Relaxed surfaces of ScHf2Te6Rb (P-31m)

Miller indices refer to the conventional cell with roughly a = 7.0 Å, c = 8.8 Å. A slab's termination, or an adsorbate's site, needn't be the most stable one. Unless it was free, the lattice is the bulk crystal's, which may come from another functional.

A (0001) slab (8 Hf, 4 Rb, 4 Sc and 24 Te atoms), relaxed in r2SCAN+rVV10:
40
Lattice="7.042 0 0 0 12.1971 0 0 0 33.7715" pbc="T T F"
Rb 0 0 8.201
Te 4.646 0 10.735
Te 1.205 2.076 10.733
Te 4.702 4.04 10.688
Te 1.136 6.099 10.686
Te 4.702 8.157 10.688
Te 1.205 10.121 10.733
Sc 0.016 0 12.444
Hf 3.547 2.075 12.437
Hf 7.015 4.103 12.386
Sc 3.504 6.099 12.385
Hf 7.015 8.094 12.386
Hf 3.547 10.122 12.437
Te 2.416 0 14.107
Te 5.862 2.084 14.122
Te 2.306 4.04 14.108
Te 5.89 6.099 14.12
Te 2.306 8.157 14.108
Te 5.862 10.113 14.122
Rb 0.032 0 16.884
Rb 3.489 6.099 16.887
Te 4.701 4.014 19.649
Te 4.701 8.183 19.649
Te 4.673 0 19.652
Te 1.215 2.059 19.664
Te 1.105 6.099 19.664
Te 1.215 10.138 19.664
Hf 7.016 4.024 21.335
Sc 3.505 6.099 21.328
Hf 7.016 8.173 21.335
Sc 0.017 0 21.386
Hf 3.548 1.995 21.385
Hf 3.548 10.202 21.385
Te 2.316 4.023 23.039
Te 5.917 6.099 23.037
Te 2.316 8.174 23.039
Te 2.385 0 23.086
Te 5.861 2.059 23.084
Te 5.861 10.138 23.084
Rb 3.521 6.099 25.57

A (3-1-22) slab (12 Hf, 6 Rb, 6 Sc and 36 Te atoms), relaxed in r2SCAN+rVV10:
60
Lattice="11.377 0 0 -2.6596 16.4661 0 0 0 27.781" pbc="T T F"
Te 6.325 6.574 7.534
Te 6.995 1.513 7.793
Hf 7.048 4.131 8.492
Te 8.144 10.222 8.616
Rb 7.379 15.783 8.721
Te 9.671 4.664 8.907
Sc 8.675 7.472 8.985
Te -1.011 13.589 9.177
Te 0.085 8.126 9.424
Hf -0.806 10.855 9.777
Te 2.067 11.44 9.94
Te 3.688 0.477 10.004
Rb 4.956 9.016 10.177
Hf 1.429 14.263 10.414
Sc 6.425 1.042 10.633
Te 4.298 14.642 10.62
Te 5.983 3.99 11.012
Te 9.309 1.616 11.482
Hf 8.796 4.429 11.717
Te 8.067 7.253 11.773
Te 0.161 5.018 12.115
Hf -0.515 7.799 12.234
Te -1.255 10.632 12.486
Rb 2.979 2.744 12.641
Te 2.275 8.304 12.73
Sc 1.661 11.163 12.799
Te 1.042 14.052 13.119
Te 4.497 11.696 13.33
Hf 3.94 14.541 13.53
Te 5.938 0.87 13.655
Te 6.658 15.048 14.126
Hf 8.656 1.378 14.251
Te 8.099 4.223 14.451
Te 0.177 1.866 14.662
Sc -0.442 4.756 14.982
Te -1.056 7.615 15.051
Rb -1.76 13.174 15.14
Te 2.474 5.286 15.296
Hf 1.734 8.12 15.547
Te 1.058 10.9 15.666
Te 4.529 8.665 16.008
Hf 3.8 11.489 16.064
Te 3.287 14.303 16.3
Te 6.613 11.929 16.769
Sc 6.171 14.877 17.148
Te 8.298 1.276 17.161
Hf -0.21 1.655 17.367
Rb 7.64 6.903 17.604
Te 10.529 4.478 17.841
Te -2.469 15.442 17.777
Hf 2.025 5.063 18.004
Te 1.134 7.792 18.357
Te 2.23 2.329 18.604
Sc 3.921 8.446 18.796
Te 2.925 11.255 18.875
Rb 5.217 0.135 19.06
Te 4.452 5.697 19.165
Hf 5.548 11.787 19.289
Te 5.601 14.406 19.988
Te 6.271 9.344 20.247

A (2-1-12) slab (8 Hf, 4 Rb, 4 Sc and 24 Te atoms), relaxed in r2SCAN+rVV10 with the first 20 atoms held:
40
Lattice="11.377 0 0 0 12.1971 0 0 0 24.53" pbc="T T F"
Te 0.623 6.099 10.715
Te 0.582 2.071 10.768
Te 0.582 10.126 10.768
Sc 2.66 0 10.882
Hf 2.66 4.066 10.882
Rb 8.348 6.099 10.882
Hf 2.66 8.131 10.882
Te 4.737 2.071 10.997
Te 4.696 6.099 11.049
Te 4.737 10.126 10.997
Te 9.821 0 13.481
Te 9.78 4.027 13.533
Te 9.78 8.17 13.533
Rb 6.169 0 13.648
Hf 0.48 2.033 13.648
Sc 0.48 6.099 13.648
Hf 0.48 10.164 13.648
Te 2.516 0 13.815
Te 2.558 4.027 13.762
Te 2.558 8.17 13.762
Te 6.51 0 7.344
Te 6.788 4.02 7.892
Te 6.788 8.178 7.892
Te 2.754 0 7.974
Te 2.767 4.036 7.971
Te 2.767 8.162 7.971
Rb 10.144 0 8.209
Hf 4.839 2.091 8.249
Sc 4.872 6.099 8.222
Hf 4.839 10.107 8.249
Sc 9.644 0 16.308
Hf 9.678 4.008 16.281
Rb 4.372 6.099 16.321
Hf 9.678 8.189 16.281
Te 0.373 2.063 16.559
Te 7.729 2.079 16.638
Te 0.386 6.099 16.556
Te 0.373 10.134 16.559
Te 7.729 10.118 16.638
Te 8.007 6.099 17.186

A (11-20) slab (8 Hf, 4 Rb, 4 Sc and 24 Te atoms), relaxed in r2SCAN+rVV10 with the first 14 atoms held:
40
Lattice="8.9357 0 0 0 12.1971 0 0 0 28.8547" pbc="T T F"
Hf 0 2.033 12.667
Sc 0 6.099 12.667
Rb 4.468 6.099 12.667
Hf 0 10.164 12.667
Te 7.233 0 13.796
Te 7.233 4.027 13.863
Te 7.233 8.17 13.863
Te 1.702 2.071 14.992
Te 1.702 10.126 14.992
Te 1.702 6.099 15.059
Sc 0 0 16.188
Rb 4.468 0 16.188
Hf 0 4.066 16.188
Hf 0 8.131 16.188
Te 1.356 2.051 7.743
Te 1.319 6.099 7.716
Te 1.356 10.146 7.743
Rb 4.332 0 8.88
Sc 0.176 0 9.289
Hf 0.266 4.065 9.286
Hf 0.266 8.132 9.286
Te 7.308 6.099 10.239
Te 7.277 2.1 10.304
Te 7.277 10.097 10.304
Te 1.789 0 11.63
Te 1.823 4.015 11.563
Te 1.823 8.182 11.563
Te 7.147 6.099 17.224
Te 7.113 2.084 17.292
Te 7.113 10.113 17.292
Te 1.627 0 18.616
Te 1.659 3.999 18.551
Te 1.659 8.198 18.551
Hf 8.67 2.033 19.568
Sc 8.759 6.099 19.566
Hf 8.67 10.164 19.568
Rb 4.603 6.099 19.974
Te 7.616 0 21.139
Te 7.58 4.047 21.111
Te 7.58 8.15 21.111

A (2-1-11) slab (8 Hf, 4 Rb, 4 Sc and 24 Te atoms), relaxed in r2SCAN+rVV10 with the first 16 atoms held:
40
Lattice="11.377 0 0 4.8389 10.2967 0 0 0 27.854" pbc="T T F"
Hf 9.198 1.024 11.714
Sc 7.018 4.456 11.714
Hf 4.839 7.889 11.714
Te 13.44 8.534 12.141
Te 6.421 1.624 12.203
Te 4.201 5.121 12.203
Rb 10.527 6.685 13.352
Te 9.795 1.449 14.502
Te 5.477 8.248 14.502
Te 7.615 4.835 14.564
Hf 7.018 2.048 14.99
Hf 4.839 5.481 14.99
Sc 14.037 8.913 14.99
Te 4.242 2.694 15.417
Te 13.44 6.08 15.479
Te 11.219 9.577 15.479
Te 11.776 2.671 7.634
Te 7.426 9.522 7.634
Te 9.669 6.14 7.728
Sc 0.061 0.039 8.637
Hf 9.411 3.555 8.718
Hf 7.22 7.005 8.718
Te 6.54 4.152 8.873
Te 8.589 0.754 8.963
Te 4.335 7.453 8.963
Rb 3.508 2.228 9.616
Te 0.637 0.404 11.418
Te 9.919 3.831 11.421
Te 7.686 7.347 11.421
Rb 1.381 0.877 16.906
Te 14.643 9.298 17.839
Te 7.656 2.406 17.856
Te 5.434 5.906 17.856
Rb 9.113 5.786 17.961
Sc 4.777 3.033 18.175
Hf 14.019 6.448 18.151
Hf 11.798 9.945 18.151
Te 4.453 0.351 19.078
Te 2.211 3.881 19.078
Te 11.815 7.502 19.559

A (4-2-21) slab (14 Hf, 7 Rb, 7 Sc and 42 Te atoms), relaxed in r2SCAN+rVV10 with the first 23 atoms held:
70
Lattice="12.1971 0 0 6.0985 18.215 0 0 0 27.9716" pbc="T T F"
Sc 6.099 16.854 12.249
Hf 10.164 16.854 12.249
Hf 14.23 16.854 12.249
Te 12.197 14.965 13.028
Rb 12.197 3.022 13.112
Te 10.126 9.308 13.132
Te 14.268 9.308 13.132
Te 8.17 14.952 13.093
Te 16.224 14.952 13.093
Te 6.099 9.295 13.197
Hf 4.066 7.406 13.976
Hf 8.131 7.406 13.976
Sc 12.197 7.406 13.976
Te 2.071 5.504 14.82
Te 6.099 5.517 14.755
Te 10.126 5.504 14.82
Rb 12.197 11.79 14.84
Te 6.099 18.062 14.925
Te 10.126 18.075 14.859
Te 14.268 18.075 14.859
Hf 8.131 16.173 15.703
Sc 12.197 16.173 15.703
Hf 16.263 16.173 15.703
Te 4.06 0.938 7.686
Te 8.137 0.938 7.686
Te 12.197 1.003 7.75
Sc 12.197 17.645 8.97
Hf 8.147 17.827 9.019
Hf 16.247 17.827 9.019
Te 4.058 9.37 9.247
Te 8.139 9.37 9.247
Rb 6.099 3.544 9.328
Te 12.197 9.537 9.351
Te 6.099 15.787 9.538
Te 10.073 15.716 9.645
Te 14.322 15.716 9.645
Sc 6.099 8.025 10.646
Hf 10.179 8.137 10.638
Hf 14.215 8.137 10.638
Rb 6.099 12.327 10.755
Te 12.197 6.132 11.273
Te 3.986 6.083 11.438
Te 8.211 6.083 11.438
Te 6.099 0.596 11.583
Te 2.086 0.667 11.57
Te 10.111 0.667 11.57
Te 6.099 14.241 16.422
Te 10.105 14.16 16.427
Te 14.289 14.16 16.427
Te 12.197 8.647 16.617
Te 4.025 8.68 16.623
Te 8.172 8.68 16.623
Rb 6.099 2.386 16.932
Sc 6.099 6.663 17.33
Hf 10.123 6.683 17.313
Hf 14.272 6.683 17.313
Rb 12.197 2.081 18.047
Te 8.231 17.329 18.355
Te 16.163 17.329 18.355
Te 12.197 17.254 18.455
Te 4.018 5.164 18.556
Te 8.179 5.164 18.556
Rb 6.099 11.29 18.647
Te 12.197 5.628 18.902
Hf 10.174 15.213 18.972
Hf 14.22 15.213 18.972
Sc 6.099 15.397 19.027
Te 12.197 13.778 20.218
Te 8.144 13.917 20.317
Te 16.25 13.917 20.317

A (10-11) slab (12 Hf, 6 Rb, 6 Sc and 36 Te atoms), relaxed in r2SCAN+rVV10:
60
Lattice="11.377 0 0 -4.3587 13.3925 0 0 0 31.0116" pbc="T T F"
Te 10.018 2.187 7.109
Sc 6.75 13.366 8.361
Te -2.476 11.599 8.526
Te 7.22 4.763 8.575
Te 4.878 11.381 8.852
Hf 8.923 2.838 9.563
Hf 7.158 9.925 9.97
Te 7.037 0.951 10.316
Te 5.092 7.919 10.266
Rb 1.331 7.811 10.398
Rb 3.381 0.939 10.528
Te -2.299 8.002 10.47
Te -0.262 1.291 10.833
Hf 7.118 6.019 11.058
Hf 4.757 12.679 11.448
Te 4.955 4.161 11.94
Te 9.129 4.224 12.077
Te 2.745 10.772 12.107
Te 6.94 11.033 12.475
Sc 6.973 2.329 12.961
Sc 4.866 8.943 13.045
Te 4.962 0.337 13.716
Te 2.759 7.075 13.749
Te 6.956 7.101 13.866
Te 9.036 0.49 14.02
Hf 4.868 5.311 14.555
Hf 2.663 11.942 14.734
Te 2.806 3.374 15.314
Rb -0.841 3.625 15.336
Te 0.612 10.039 15.408
Te 6.886 3.51 15.604
Rb -3.038 9.924 15.676
Te 4.692 10.175 15.698
Hf 4.836 1.607 16.278
Hf 2.631 8.238 16.457
Te -1.537 13.059 16.992
Te 0.543 6.447 17.145
Te 4.739 6.473 17.263
Te 2.536 13.211 17.296
Sc 2.632 4.606 17.966
Sc 0.525 11.22 18.05
Te 0.558 2.516 18.536
Te 4.754 2.777 18.904
Te -1.631 9.325 18.934
Te 2.544 9.388 19.071
Hf 2.741 0.87 19.564
Hf 0.381 7.53 19.953
Te -3.617 12.258 20.179
Te -1.58 5.547 20.542
Rb 4.117 12.61 20.484
Rb 6.168 5.738 20.613
Te 2.407 5.629 20.745
Te 0.461 12.597 20.695
Hf 0.34 3.623 21.042
Hf -1.425 10.711 21.448
Te 2.621 2.167 22.159
Te 0.279 8.786 22.436
Te 9.975 1.95 22.486
Sc 0.749 0.183 22.651
Te -2.52 11.362 23.903

A (2-1-11) slab (16 Hf, 8 Rb, 8 Sc and 48 Te atoms), relaxed in r2SCAN+rVV10 with the first 38 atoms held:
80
Lattice="11.377 0 0 1.6992 20.5934 0 0 0 29.0034" pbc="T T F"
Te 0.638 2.048 12.375
Te 2.776 5.461 12.437
Te 4.956 8.848 12.375
Te 7.176 12.345 12.375
Te 9.314 15.758 12.437
Te 11.494 19.145 12.375
Sc 9.198 1.384 12.864
Hf 11.377 4.816 12.864
Hf 2.179 8.248 12.864
Sc 4.359 11.681 12.864
Hf 6.538 15.113 12.864
Hf 8.717 18.545 12.864
Te 10.78 7.603 13.29
Te 5.941 17.9 13.29
Te 6.38 0.719 13.352
Te 8.601 4.216 13.352
Te 1.541 11.016 13.352
Te 3.762 14.513 13.352
Rb 7.868 9.452 14.502
Rb 3.029 19.749 14.502
Te 9.795 1.005 15.713
Te 0.597 4.391 15.651
Te 2.818 7.889 15.651
Te 4.956 11.301 15.713
Te 7.135 14.688 15.651
Te 9.356 18.185 15.651
Hf 7.018 0.36 16.14
Hf 9.198 3.792 16.14
Sc 11.377 7.224 16.14
Hf 2.179 10.656 16.14
Hf 4.359 14.089 16.14
Sc 6.538 17.521 16.14
Te 6.421 3.147 16.566
Te 8.559 6.56 16.628
Te 10.78 10.057 16.628
Te 1.582 13.443 16.566
Te 3.721 16.856 16.628
Te 5.941 20.353 16.628
Te 11.371 0.023 8.279
Te 4.567 6.741 8.534
Te 8.911 13.577 8.529
Te 6.807 10.104 8.643
Te 2.551 3.156 8.828
Te 11.327 16.948 8.836
Hf 11.418 2.472 9.713
Sc 2.134 5.865 9.684
Hf 4.373 9.232 9.708
Hf 6.577 12.65 9.694
Sc 8.713 16.146 9.678
Hf 10.901 19.529 9.699
Rb 4.407 18.853 9.825
Te 3.739 12.08 9.994
Te 8.098 19.01 10.018
Te 8.565 1.779 10.058
Te 10.669 5.199 10.052
Te 1.539 8.73 10.101
Te 5.855 15.473 10.072
Rb 5.785 4.008 10.729
Rb 11.916 13.628 10.712
Rb 3.413 4.6 18.274
Rb 10.358 15.573 18.292
Te 0.633 6.828 18.945
Te 5.042 13.728 18.931
Te 9.358 20.472 18.902
Te 9.906 3.409 18.951
Te 2.799 10.191 18.986
Te 7.158 17.121 19.01
Rb 6.49 10.349 19.178
Sc 7.063 2.743 19.319
Hf 9.156 6.135 19.291
Hf 11.373 9.673 19.304
Sc 2.184 13.056 19.325
Hf 4.32 16.551 19.309
Hf 6.524 19.969 19.295
Te 6.646 5.452 20.176
Te 10.947 12.254 20.168
Te 4.089 19.098 20.36
Te 4.631 1.867 20.47
Te 1.986 15.625 20.475
Te 9.204 8.585 20.724

A (3-1-23) slab (12 Hf, 6 Rb, 6 Sc and 36 Te atoms), relaxed in r2SCAN+rVV10 with the first 22 atoms held:
60
Lattice="11.377 0 0 -2.1794 18.5034 0 0 0 27.064" pbc="T T F"
Te 2.762 9.301 11.596
Te 6.916 9.335 11.822
Sc 4.839 7.27 12.019
Te 2.762 5.205 12.215
Te 6.916 5.239 12.441
Hf 4.839 3.25 12.626
Te 2.803 1.215 12.765
Rb 10.527 1.24 12.93
Te 6.875 1.265 13.095
Hf 2.66 17.733 13.234
Te 0.582 15.744 13.419
Te 4.737 15.778 13.645
Sc 2.66 13.713 13.842
Te 0.582 11.648 14.038
Te 4.737 11.682 14.264
Hf 2.66 9.693 14.449
Te 0.623 7.658 14.588
Rb 8.348 7.683 14.753
Te 4.696 7.708 14.918
Hf 2.66 5.673 15.057
Te 0.582 3.684 15.242
Te 4.737 3.718 15.468
Te 5.157 14.887 7.885
Te 8.75 10.891 8.228
Te 8.742 6.801 8.62
Te 4.715 10.649 8.593
Sc 6.614 12.679 8.561
Te 4.937 6.809 9.122
Hf 6.971 8.913 9.12
Rb 1.022 6.775 9.336
Te 9.004 2.894 9.606
Hf 7.045 4.82 9.73
Te 4.959 2.868 9.76
Sc 7.105 0.888 10.311
Te 2.808 17.365 10.356
Hf 4.962 15.496 10.601
Te 6.938 17.429 10.558
Rb -0.88 13.067 10.875
Te 2.796 13.357 10.964
Te 6.841 13.317 11.299
Hf 4.719 11.375 11.423
Sc 2.785 1.627 15.584
Te -1.579 18.144 15.835
Te 2.539 18.066 16.11
Hf 0.413 15.985 16.392
Te -1.567 14.015 16.513
Rb 6.193 14.104 16.565
Hf 0.352 11.977 16.725
Te 2.424 14.046 16.874
Te 2.499 10.133 17.315
Sc 0.425 8.063 17.382
Te 9.858 10.107 17.536
Rb 6.901 2.097 17.822
Hf 0.513 4.143 17.945
Te 2.552 6.104 17.95
Te 9.89 6 18.076
Hf 0.999 0.36 18.442
Te 2.864 2.331 18.486
Te 10.312 2.029 19.176
Te 0.008 16.589 19.236

A (11-21) slab (8 Hf, 4 Rb, 4 Sc and 24 Te atoms), relaxed in r2SCAN+rVV10 with the first 13 atoms held:
40
Lattice="11.377 0 0 -4.8389 10.2967 0 0 0 29.201" pbc="T T F"
Hf 2.179 1.024 12.963
Sc 4.359 4.456 12.963
Hf 6.538 7.889 12.963
Te -2.803 6.55 14.502
Te -0.582 10.047 14.502
Te 6.436 3.137 14.564
Rb 0.85 6.685 14.601
Te -4.737 10.232 14.637
Te 2.281 3.322 14.699
Te 4.502 6.819 14.699
Hf 4.359 2.048 16.238
Hf 6.538 5.481 16.238
Sc -2.66 8.913 16.238
Te 1.667 1.375 7.827
Te 3.911 4.741 7.818
Te 6.002 8.203 7.827
Rb -1.739 8.328 7.77
Hf 2.485 3.258 9.694
Hf 4.646 6.662 9.694
Sc -4.685 10.199 9.737
Te 2.329 5.746 11.22
Te 4.369 1.996 11.251
Te 0.222 2.394 11.324
Te 6.59 5.493 11.251
Te -2.688 8.931 11.295
Te 4.466 9.077 11.324
Rb 8.039 2.119 11.612
Te 6.363 0.698 17.714
Te 8.613 4.241 17.714
Te 2.209 1.063 17.92
Te 4.372 4.448 17.855
Te -0.577 7.59 17.892
Te 6.515 7.845 17.92
Rb 9.982 0.886 18.596
Sc 6.373 3.177 19.417
Hf -2.86 6.66 19.45
Hf -0.706 10.053 19.45
Te -2.353 8.718 21.234
Te 5.184 1.467 21.304
Te 7.416 4.981 21.304

A (22-41) slab (14 Hf, 7 Rb, 7 Sc and 42 Te atoms), relaxed in r2SCAN+rVV10 with the first 29 atoms held:
70
Lattice="12.1971 0 0 -6.0985 18.215 0 0 0 29.2686" pbc="T T F"
Te 0 7.996 12.617
Te 4.027 8.009 12.682
Te 8.17 8.009 12.682
Hf 2.033 0.681 12.907
Sc 6.099 0.681 12.907
Hf 10.164 0.681 12.907
Te -2.071 11.568 13.132
Te 2.071 11.568 13.132
Te 6.099 11.581 13.197
Rb 0 14.512 13.771
Te 6.099 17.444 14.344
Te -2.071 17.456 14.409
Te 2.071 17.456 14.409
Sc 0 10.128 14.634
Hf 4.066 10.128 14.634
Hf 8.131 10.128 14.634
Te 2.071 2.8 14.859
Te 6.099 2.813 14.925
Te 10.126 2.8 14.859
Rb 0 5.745 15.498
Te -2.071 8.689 16.137
Te 2.071 8.689 16.137
Te 6.099 8.676 16.071
Sc 0 1.361 16.362
Hf 4.066 1.361 16.362
Hf 8.131 1.361 16.362
Te -4.027 12.248 16.586
Te 4.027 12.248 16.586
Te 0 12.261 16.652
Te 2.074 0.566 7.748
Te 10.123 0.566 7.748
Te 6.099 1.04 7.882
Te 0 10.257 9.457
Te 4.038 10.383 9.506
Te 8.159 10.383 9.506
Sc 0 0.092 9.585
Hf 4.075 0.162 9.561
Hf 8.122 0.162 9.561
Rb 6.099 13.647 9.979
Te 0 16.731 10.877
Te -4.006 16.737 11.046
Te 4.006 16.737 11.046
Sc 6.099 9.55 11.228
Hf -2.03 9.585 11.226
Hf 2.03 9.585 11.226
Te 4.013 2.21 11.445
Te 8.184 2.21 11.445
Te 0 2.189 11.516
Rb 6.099 5.084 12.032
Rb 6.099 15.155 17.015
Te -4.017 18.02 17.843
Te 4.017 18.02 17.843
Te 0 18.081 17.812
Hf -2.043 10.678 18.032
Hf 2.043 10.678 18.032
Sc 6.099 10.708 18.034
Te 3.984 3.506 18.32
Te 8.213 3.506 18.32
Te 0 3.48 18.443
Rb 6.099 6.646 19.186
Hf 2.022 1.823 19.726
Hf 10.176 1.823 19.726
Sc 6.099 1.993 19.699
Te 4.038 9.883 19.775
Te 8.159 9.883 19.775
Te 0 10.16 19.859
Rb 0 16.509 21.214
Te 0 1.03 21.462
Te 4.047 1.247 21.527
Te 8.15 1.247 21.527

A (10-12) slab (6 Hf, 3 Rb, 3 Sc and 18 Te atoms), relaxed in r2SCAN+rVV10:
30
Lattice="7.042 0 0 0 15.1201 0 0 0 25.855" pbc="T T F"
Te 1.628 7.153 7.388
Te 4.906 4.449 8.235
Hf 3.772 6.809 8.937
Te 1.271 2.94 9.313
Sc 0.23 5.691 9.518
Te 5.804 8.466 9.59
Rb 2.522 10.546 10.318
Te 4.782 1.093 10.365
Hf 3.631 3.599 10.78
Te 2.523 6.32 11.318
Te 1.145 14.518 11.504
Hf 0.078 2.034 11.794
Te 5.984 4.674 12.114
Te 4.665 12.836 12.572
Sc 3.521 0.361 12.928
Rb 0 7.921 12.928
Te 2.377 3.006 13.283
Te 1.058 11.169 13.741
Hf 6.964 13.809 14.061
Te 5.897 1.324 14.351
Te 4.519 9.523 14.537
Hf 3.411 12.244 15.075
Rb 4.52 5.297 15.537
Te 2.26 14.75 15.49
Te 1.238 7.377 16.265
Sc 6.812 10.152 16.337
Te 5.771 12.903 16.542
Hf 3.27 9.033 16.918
Te 2.136 11.394 17.62
Te 5.414 8.69 18.467
